Relaxed structures: Pm-3m Sc3InN(100) on P21/c As2Se3(010)

8 cells of Sc3InN(100) on 3 of As2Se3(010), with [01-1] along [101]; the film is strained by +2.6% and −3.8% in the plane and +0.6% along its normal. The learned potential PET-MAD placed the film on the substrate, for up to three pairs of terminations. DFT then relaxed up to 6 Å on each side of the interface, with the rest of the substrate held and the rest of the film rigid, and the same atoms of each slab alone.

The interface (60 As, 24 In, 24 N, 72 Sc and 90 Se atoms), relaxed in r2SCAN+rVV10:
270
Lattice="-0.1093 12.1222 0 -12.9189 0 0 0 0 50.4" pbc="T T F"
Se -10.605 10.37 6.817
Se -6.299 10.37 6.817
Se -1.993 10.37 6.817
Se -10.54 4.961 6.972
Se -6.233 4.961 6.972
Se -1.927 4.961 6.972
As -9.066 12.05 7.666
As -4.759 12.05 7.666
As -0.453 12.05 7.666
As -8.979 3.297 7.808
As -4.673 3.297 7.808
As -0.366 3.297 7.808
Se -12.588 7.639 7.865
Se -8.281 7.639 7.865
Se -3.975 7.639 7.865
Se -10.387 1.573 8.805
Se -6.081 1.573 8.805
Se -1.774 1.573 8.805
As -11.174 9.346 8.9
As -6.867 9.346 8.9
As -2.561 9.346 8.9
As -11.174 6.024 9.018
As -6.868 6.024 9.018
As -2.561 6.024 9.018
Se -12.748 11.004 9.724
Se -8.441 11.004 9.724
Se -4.135 11.004 9.724
Se -12.702 4.325 9.901
Se -8.396 4.325 9.901
Se -4.09 4.325 9.901
Se -8.796 7.921 11.801
Se -4.489 7.921 11.801
Se -0.183 7.921 11.801
Se -8.742 1.185 12.085
Se -4.435 1.185 12.085
Se -0.129 1.185 12.085
As -10.304 6.195 12.648
As -5.997 6.195 12.648
As -1.691 6.195 12.648
As -10.311 2.859 12.866
As -6.005 2.859 12.866
As -1.698 2.859 12.866
Se -11.113 10.65 12.913
Se -6.807 10.65 12.913
Se -2.501 10.65 12.913
Se -8.906 4.589 13.873
Se -4.599 4.589 13.873
Se -0.293 4.589 13.873
As -12.519 8.92 13.92
As -8.212 8.92 13.92
As -3.906 8.92 13.92
As -12.402 0.134 14.138
As -8.096 0.134 14.138
As -3.79 0.134 14.138
Se -10.949 7.246 14.701
Se -6.643 7.246 14.701
Se -2.337 7.246 14.701
Se -10.894 1.86 14.985
Se -6.588 1.86 14.985
Se -2.281 1.86 14.985
Se -10.747 10.262 16.792
Se -6.441 10.262 16.792
Se -2.134 10.262 16.792
Se -10.692 4.877 17.076
Se -6.385 4.877 17.076
Se -2.079 4.877 17.076
As -9.239 11.988 17.639
As -4.932 11.988 17.639
As -0.626 11.988 17.639
As -9.122 3.203 17.858
As -4.816 3.203 17.858
As -0.51 3.203 17.858
Se -12.735 7.533 17.904
Se -8.429 7.533 17.904
Se -4.123 7.533 17.904
Se -10.527 1.472 18.864
Se -6.221 1.472 18.864
Se -1.915 1.472 18.864
As -11.33 9.264 18.911
As -7.024 9.264 18.911
As -2.717 9.264 18.911
As -11.337 5.927 19.129
As -7.031 5.927 19.129
As -2.725 5.927 19.129
Se -12.899 10.938 19.692
Se -8.593 10.938 19.692
Se -4.287 10.938 19.692
Se -12.845 4.201 19.977
Se -8.539 4.201 19.977
Se -4.233 4.201 19.977
Se -8.796 7.921 21.783
Se -4.489 7.921 21.783
Se -0.183 7.921 21.783
Se -8.742 1.185 22.067
Se -4.435 1.185 22.067
Se -0.129 1.185 22.067
As -10.304 6.195 22.63
As -5.997 6.195 22.63
As -1.691 6.195 22.63
As -10.311 2.859 22.849
As -6.005 2.859 22.849
As -1.698 2.859 22.849
Se -11.113 10.65 22.895
Se -6.807 10.65 22.895
Se -2.501 10.65 22.895
Se -8.906 4.589 23.855
Se -4.599 4.589 23.855
Se -0.293 4.589 23.855
As -12.519 8.92 23.902
As -8.212 8.92 23.902
As -3.906 8.92 23.902
As -12.402 0.134 24.12
As -8.096 0.134 24.12
As -3.79 0.134 24.12
Se -10.949 7.246 24.683
Se -6.643 7.246 24.683
Se -2.337 7.246 24.683
Se -10.894 1.86 24.967
Se -6.588 1.86 24.967
Se -2.281 1.86 24.967
Se -2.815 4.118 27.026
Se -11.143 5.054 27.039
Se -6.648 11.439 27.014
Se -9.764 9.864 27.071
Se -6.554 4.404 27.395
Se -2.569 11.027 27.418
Se -0.079 8.249 27.473
Se -3.779 7.58 27.73
As -9.873 3.246 27.958
As -12.332 3.369 28.178
As -4.684 3.244 28.33
As -8.661 11.671 28.25
Se -7.867 7.476 28.404
As -5.044 0.692 28.455
As -2.362 5.81 28.62
As -1.009 0.352 28.674
As -2.088 9.01 28.667
As -11.457 9.532 28.811
As -7.128 5.502 29.484
As -6.15 8.767 29.47
Se -2.591 1.531 30.034
Se -9.296 4.486 30.033
Se -6.503 1.76 30.179
Se -7.678 10.543 30.372
Se -0.057 4.297 30.458
Se -3.693 4.946 30.637
Se -10.232 1.18 30.673
As -10.647 7.922 30.665
Se -0.502 10.845 30.689
Se -4.146 10.622 31.216
Sc -2.162 3.218 32.138
Sc -5.898 0.116 32.179
Sc -12.048 6.145 32.234
Sc -5.629 6.092 32.197
Sc -2.18 9.237 32.224
Sc -8.878 2.998 32.252
Sc -8.964 9.21 32.324
Sc -11.905 0.139 32.416
In -2.193 0.264 32.528
In -5.573 3.105 32.524
In -2.336 6.266 32.539
In -5.833 8.988 32.45
In -11.997 3.113 32.645
In -8.846 6.156 32.555
In -12.029 9.195 32.616
In -8.88 0.054 32.716
Sc -4.042 10.71 34.405
Sc -3.996 1.622 34.544
Sc -7.227 4.621 34.543
N -2.419 9.189 34.522
N -5.59 0.072 34.551
Sc -7.208 1.607 34.614
Sc -0.736 1.631 34.6
N -8.822 3.126 34.636
N -2.366 3.137 34.603
Sc -3.985 4.638 34.572
Sc -10.43 4.655 34.599
Sc -0.774 4.659 34.62
N -5.624 6.133 34.56
N -12.085 6.16 34.615
Sc -7.25 7.643 34.584
Sc -4.022 7.666 34.557
Sc -0.787 7.67 34.602
Sc -7.278 10.67 34.635
Sc -0.815 10.706 34.629
N -12.025 0.098 34.682
Sc -10.436 1.624 34.744
Sc -10.459 7.647 34.661
N -8.871 9.167 34.654
Sc -10.512 10.687 34.709
Sc -12.054 0.082 36.849
Sc -5.55 0.072 36.799
In -2.363 0.086 36.815
Sc -8.801 3.131 36.834
In -5.591 3.117 36.828
Sc -2.387 3.122 36.812
Sc -5.618 6.143 36.8
Sc -12.089 6.156 36.829
In -2.404 6.161 36.835
Sc -8.862 9.168 36.843
In -5.621 9.179 36.817
Sc -2.437 9.188 36.791
In -8.78 0.088 36.866
In -12.068 3.136 36.855
In -8.833 6.145 36.854
In -12.125 9.172 36.86
N -12.028 0.087 39.053
N -5.569 0.087 39.053
Sc -10.428 1.604 39.053
Sc -7.196 1.604 39.053
Sc -3.969 1.604 39.053
Sc -0.737 1.604 39.053
N -8.826 3.118 39.053
N -2.366 3.118 39.053
Sc -10.453 4.635 39.053
Sc -7.226 4.635 39.053
Sc -3.994 4.635 39.053
Sc -0.767 4.635 39.053
N -12.083 6.149 39.053
N -5.624 6.149 39.053
Sc -10.483 7.665 39.053
Sc -7.251 7.665 39.053
Sc -4.024 7.665 39.053
Sc -0.791 7.665 39.053
N -8.88 9.179 39.053
N -2.421 9.179 39.053
Sc -10.508 10.696 39.053
Sc -7.281 10.696 39.053
Sc -4.048 10.696 39.053
Sc -0.821 10.696 39.053
Sc -12.026 0.089 41.284
In -8.796 0.089 41.307
Sc -5.567 0.089 41.284
In -2.336 0.089 41.307
In -12.053 3.12 41.307
Sc -8.824 3.12 41.284
In -5.593 3.12 41.307
Sc -2.365 3.12 41.284
Sc -12.081 6.15 41.284
In -8.85 6.15 41.307
Sc -5.622 6.15 41.284
In -2.391 6.15 41.307
In -12.107 9.181 41.307
Sc -8.879 9.181 41.284
In -5.648 9.181 41.307
Sc -2.419 9.181 41.284
N -12.031 0.084 43.468
N -5.571 0.084 43.468
N -8.828 3.115 43.468
N -2.369 3.115 43.468
N -12.085 6.145 43.468
N -5.626 6.145 43.468
N -8.883 9.176 43.468
N -2.424 9.176 43.468
Sc -10.429 1.599 43.593
Sc -7.201 1.599 43.582
Sc -3.97 1.599 43.593
Sc -0.742 1.599 43.582
Sc -10.458 4.63 43.582
Sc -7.227 4.63 43.593
Sc -3.999 4.63 43.582
Sc -0.768 4.63 43.593
Sc -10.484 7.66 43.593
Sc -7.256 7.66 43.582
Sc -4.025 7.66 43.593
Sc -0.796 7.66 43.582
Sc -10.513 10.691 43.582
Sc -7.282 10.691 43.593
Sc -4.054 10.691 43.582
Sc -0.822 10.691 43.593

The strained slab of Pm-3m Sc3InN(100) alone (24 In, 24 N and 72 Sc atoms), relaxed in r2SCAN+rVV10:
120
Lattice="-0.1093 12.1222 0 -12.9189 0 0 0 0 25.6" pbc="T T F"
Sc -12.026 0.079 7.184
Sc -5.567 0.079 7.184
Sc -8.824 3.11 7.184
Sc -2.364 3.11 7.184
Sc -12.081 6.14 7.184
Sc -5.622 6.14 7.184
Sc -8.879 9.171 7.184
Sc -2.419 9.171 7.184
In -8.796 0.079 7.283
In -2.337 0.079 7.283
In -12.054 3.11 7.283
In -5.594 3.11 7.283
In -8.851 6.14 7.283
In -2.392 6.14 7.283
In -12.108 9.171 7.283
In -5.649 9.171 7.283
N -12.026 0.08 9.389
N -5.567 0.08 9.389
Sc -10.425 1.595 9.373
Sc -7.195 1.595 9.375
Sc -3.966 1.595 9.373
Sc -0.736 1.595 9.375
N -8.824 3.11 9.389
N -2.364 3.11 9.389
Sc -10.452 4.625 9.375
Sc -7.223 4.625 9.373
Sc -3.993 4.625 9.375
Sc -0.763 4.625 9.373
N -12.081 6.141 9.389
N -5.621 6.141 9.389
Sc -10.48 7.656 9.373
Sc -7.25 7.656 9.375
Sc -4.02 7.656 9.373
Sc -0.79 7.656 9.375
N -8.878 9.171 9.389
N -2.419 9.171 9.389
Sc -10.507 10.686 9.375
Sc -7.277 10.686 9.373
Sc -4.047 10.686 9.375
Sc -0.818 10.686 9.373
Sc -12.026 0.079 11.616
In -8.797 0.08 11.638
Sc -5.567 0.079 11.616
In -2.337 0.08 11.638
In -12.054 3.11 11.638
Sc -8.824 3.11 11.616
In -5.594 3.11 11.638
Sc -2.364 3.11 11.616
Sc -12.081 6.14 11.616
In -8.851 6.141 11.638
Sc -5.621 6.14 11.616
In -2.392 6.141 11.638
In -12.108 9.171 11.638
Sc -8.878 9.171 11.616
In -5.649 9.171 11.638
Sc -2.419 9.171 11.616
N -12.027 0.079 13.853
N -5.567 0.079 13.853
Sc -10.427 1.596 13.854
Sc -7.194 1.596 13.854
Sc -3.967 1.596 13.854
Sc -0.735 1.596 13.854
N -8.824 3.109 13.853
N -2.365 3.109 13.853
Sc -10.451 4.626 13.854
Sc -7.224 4.626 13.854
Sc -3.992 4.626 13.854
Sc -0.765 4.626 13.854
N -12.081 6.14 13.853
N -5.622 6.14 13.853
Sc -10.481 7.657 13.854
Sc -7.249 7.657 13.854
Sc -4.022 7.657 13.854
Sc -0.789 7.657 13.854
N -8.879 9.171 13.853
N -2.419 9.171 13.853
Sc -10.506 10.687 13.854
Sc -7.279 10.687 13.854
Sc -4.046 10.687 13.854
Sc -0.819 10.687 13.854
Sc -12.025 0.081 16.085
In -8.794 0.081 16.107
Sc -5.565 0.081 16.085
In -2.334 0.081 16.107
In -12.051 3.111 16.107
Sc -8.822 3.111 16.085
In -5.591 3.111 16.107
Sc -2.363 3.111 16.085
Sc -12.079 6.142 16.085
In -8.848 6.142 16.107
Sc -5.62 6.142 16.085
In -2.389 6.142 16.107
In -12.105 9.172 16.107
Sc -8.877 9.172 16.085
In -5.646 9.172 16.107
Sc -2.417 9.172 16.085
N -12.029 0.075 18.269
N -5.569 0.075 18.269
N -8.826 3.106 18.269
N -2.367 3.106 18.269
N -12.084 6.136 18.269
N -5.624 6.136 18.269
N -8.881 9.167 18.269
N -2.422 9.167 18.269
Sc -10.428 1.59 18.393
Sc -7.2 1.59 18.382
Sc -3.968 1.59 18.393
Sc -0.74 1.59 18.382
Sc -10.457 4.621 18.382
Sc -7.225 4.621 18.393
Sc -3.997 4.621 18.382
Sc -0.766 4.621 18.393
Sc -10.482 7.652 18.393
Sc -7.254 7.651 18.382
Sc -4.023 7.652 18.393
Sc -0.795 7.651 18.382
Sc -10.511 10.682 18.382
Sc -7.28 10.682 18.393
Sc -4.052 10.682 18.382
Sc -0.821 10.682 18.393
